Relaxed surfaces of Ti3Sb3Co4 (Imm2)

Miller indices refer to the conventional cell with roughly a = 4.2 Å, b = 12.6 Å, c = 5.9 Å. A slab's termination, or an adsorbate's site, needn't be the most stable one. Unless it was free, the lattice is the bulk crystal's, which may come from another functional.

A (010) slab (8 Co, 6 Sb and 6 Ti atoms, net moment 2.1 μB), relaxed in r2SCAN:
20
Lattice="4.1946 0 0 0 5.9384 0 0 0 25.2893" pbc="T T F"
Sb 0 2.887 7.219
Ti 0 5.871 7.445
Co 2.097 4.442 7.684
Sb 2.097 0.128 9.528
Ti 2.097 2.948 9.458
Co 0 4.457 9.496
Co 0 1.492 9.554
Ti 0 0.035 11.624
Co 2.097 4.476 11.551
Sb 0 2.956 11.65
Sb 2.097 5.925 13.639
Co 0 1.506 13.739
Ti 2.097 3.004 13.666
Co 2.097 4.462 15.735
Co 2.097 1.488 15.793
Sb 0 3.097 15.761
Ti 0 5.917 15.831
Co 0 1.473 17.605
Ti 2.097 2.901 17.844
Sb 2.097 5.856 18.07

A (011) slab (16 Co, 12 Sb and 12 Ti atoms, net moment 7.9 μB), relaxed in r2SCAN with the first 14 atoms held:
40
Lattice="7.2557 0 0 -2.425 8.0311 0 0 0 25.437" pbc="T T F"
Sb 1.251 0.378 11.072
Sb 0.039 4.393 11.072
Ti 6.03 1.821 11.914
Ti 4.817 5.836 11.914
Co 1.227 2.561 12.359
Co 0.015 6.577 12.359
Sb 3.672 3.3 12.719
Sb 2.46 7.315 12.719
Ti 2.415 0.729 13.644
Ti 1.203 4.745 13.644
Co 4.77 1.44 14.148
Co 3.557 5.456 14.148
Sb -0.058 2.173 14.561
Sb -1.27 6.189 14.561
Sb 1.179 2.541 7.376
Ti -0.021 0.091 8.351
Ti -1.14 3.941 8.368
Co 2.271 0.702 8.885
Co 1.136 4.679 8.906
Sb 4.748 1.406 9.028
Sb 3.596 5.492 9.04
Co -1.155 6.231 9.485
Co 0.026 2.195 9.688
Ti 2.499 2.949 10.022
Ti 1.248 6.934 10.067
Co 4.943 3.665 10.471
Co 3.725 7.709 10.493
Co 2.429 2.918 15.015
Co 1.245 6.954 15.018
Ti 3.708 7.687 15.54
Ti 4.902 3.676 15.596
Co 1.357 0.381 15.78
Co 0.102 4.442 15.811
Sb 3.715 1.087 16.53
Sb 2.453 5.161 16.538
Ti 1.187 2.571 17.192
Ti -0.06 6.552 17.155
Co 3.504 3.254 17.508
Co 2.653 7.37 17.521
Sb 0.223 0.06 18.153
